Relaxed surfaces of Ag2ZnIn7 (I4/mmm)

Miller indices refer to the conventional cell with roughly a = 9.8 Å, c = 9.8 Å. A slab's termination, or an adsorbate's site, needn't be the most stable one. Unless it was free, the lattice is the bulk crystal's, which may come from another functional.

A (001) slab (12 Ag, 42 In and 6 Zn atoms), relaxed in r2SCAN:
60
Lattice="9.5708 0 0 0 9.5708 0 0 0 31.4072" pbc="T T F"
In 4.785 0 8.078
Zn 0 0 8.37
In 2.014 1.808 8.939
In 7.557 1.808 8.939
In 2.014 7.763 8.939
In 7.557 7.763 8.939
In 2.512 4.785 10.082
In 7.059 4.785 10.082
In 4.785 2.554 10.242
In 4.785 7.017 10.242
Ag 0 3.359 10.479
Ag 0 6.211 10.479
Ag 3.38 0 10.862
Ag 6.191 0 10.862
Zn 4.785 4.785 12.018
In 1.54 1.633 12.187
In 8.031 1.633 12.187
In 1.54 7.937 12.187
In 8.031 7.937 12.187
In 0 4.785 13.051
In 4.785 0 13.281
Zn 0 0 13.9
In 3.203 3.228 13.965
In 6.367 3.228 13.965
In 3.203 6.343 13.965
In 6.367 6.343 13.965
In 2.263 0 15.704
In 7.308 0 15.704
Ag 4.785 1.529 15.704
In 0 2.259 15.704
Ag 1.445 4.785 15.704
Ag 8.125 4.785 15.704
In 0 7.311 15.704
Ag 4.785 8.042 15.704
In 3.203 3.228 17.442
In 6.367 3.228 17.442
In 3.203 6.343 17.442
In 6.367 6.343 17.442
Zn 0 0 17.507
In 4.785 0 18.126
In 0 4.785 18.356
In 1.54 1.633 19.22
In 8.031 1.633 19.22
In 1.54 7.937 19.22
In 8.031 7.937 19.22
Zn 4.785 4.785 19.389
Ag 3.38 0 20.545
Ag 6.191 0 20.545
Ag 0 3.359 20.928
Ag 0 6.211 20.928
In 4.785 2.554 21.165
In 4.785 7.017 21.165
In 2.512 4.785 21.325
In 7.059 4.785 21.325
In 2.014 1.808 22.468
In 7.557 1.808 22.468
In 2.014 7.763 22.468
In 7.557 7.763 22.468
Zn 0 0 23.037
In 4.785 0 23.33
